Relaxed structures: Fm-3m SrF2(110) on Fm-3m ThO2(110)

1 cell of SrF2(110) on 1 of ThO2(110), with [1-10] along [1-10]; the film is strained by −3.2% and −3.2% in the plane and +2.9% along its normal. The learned potential PET-MAD placed the film on the substrate, for up to three pairs of terminations. DFT then relaxed up to 6 Å on each side of the interface, with the rest of the substrate held and the rest of the film rigid, and the same atoms of each slab alone.

The interface (18 F, 20 O, 9 Sr and 10 Th atoms), relaxed in r2SCAN+rVV10:
57
Lattice="3.9524 0 0 0 5.5896 0 0 0 50.4" pbc="T T F"
O 0 1.472 6.907
O 0 4.104 6.91
Th 1.982 2.789 7.013
Th 0.002 5.585 8.684
O 1.979 1.411 8.808
O 1.977 4.168 8.809
O 3.951 1.395 10.783
Th 1.978 2.793 10.802
O 3.952 4.188 10.781
Th 0 0 12.752
O 1.976 1.397 12.752
O 1.976 4.192 12.752
O 0 1.397 14.728
Th 1.976 2.795 14.728
O 0 4.192 14.728
Th 0 0 16.705
O 1.976 1.397 16.705
O 1.976 4.192 16.705
O 0 1.397 18.681
Th 1.976 2.795 18.681
O 0 4.192 18.681
Th 0.001 0.001 20.641
O 1.976 1.398 20.655
O 1.976 4.194 20.656
O 0 1.395 22.631
O 0.001 4.201 22.631
Th 1.977 2.798 22.667
Th 0.003 0.005 24.527
O 1.976 1.361 24.576
O 1.976 4.239 24.576
Sr 1.977 2.801 26.627
F 0.001 1.338 26.676
F 0.001 4.264 26.677
Sr 0.001 0.007 28.802
F 1.978 1.439 28.778
F 1.978 4.166 28.777
F 0.002 1.372 30.882
Sr 1.978 2.803 30.873
F 0.002 4.234 30.883
Sr 0.003 0.009 32.974
F 1.979 1.439 32.974
F 1.979 4.168 32.975
F 0.003 1.373 35.075
Sr 1.979 2.804 35.074
F 0.003 4.234 35.074
Sr 0.003 0.009 37.174
F 1.979 1.439 37.174
F 1.979 4.168 37.174
F 0.003 1.368 39.284
Sr 1.979 2.804 39.255
F 0.003 4.237 39.283
Sr 0.002 0.009 41.429
F 1.979 1.44 41.352
F 1.98 4.166 41.352
Sr 1.98 2.802 43.336
F 0.005 1.433 43.472
F 0.004 4.169 43.466

The strained slab of Fm-3m SrF2(110) alone (18 F and 9 Sr atoms), relaxed in r2SCAN+rVV10:
27
Lattice="3.9524 0 0 0 5.5896 0 0 0 30.24" pbc="T T F"
F 0.007 1.442 6.722
F 0.007 4.177 6.726
Sr 1.982 2.811 6.858
Sr 0.004 0.018 8.764
F 1.982 1.45 8.841
F 1.982 4.175 8.841
F 0.008 1.374 10.912
Sr 1.984 2.81 10.939
F 0.007 4.244 10.912
Sr 0.006 0.016 13.02
F 1.982 1.446 13.02
F 1.982 4.175 13.02
F 0.006 1.38 15.12
Sr 1.982 2.81 15.12
F 0.006 4.24 15.119
Sr 0.006 0.016 17.219
F 1.982 1.446 17.219
F 1.982 4.175 17.22
F 0.006 1.374 19.329
Sr 1.982 2.81 19.3
F 0.006 4.244 19.328
F 1.983 1.447 21.398
F 1.983 4.172 21.398
Sr 0.005 0.015 21.475
Sr 1.984 2.808 23.381
F 0.008 1.44 23.518
F 0.008 4.175 23.511
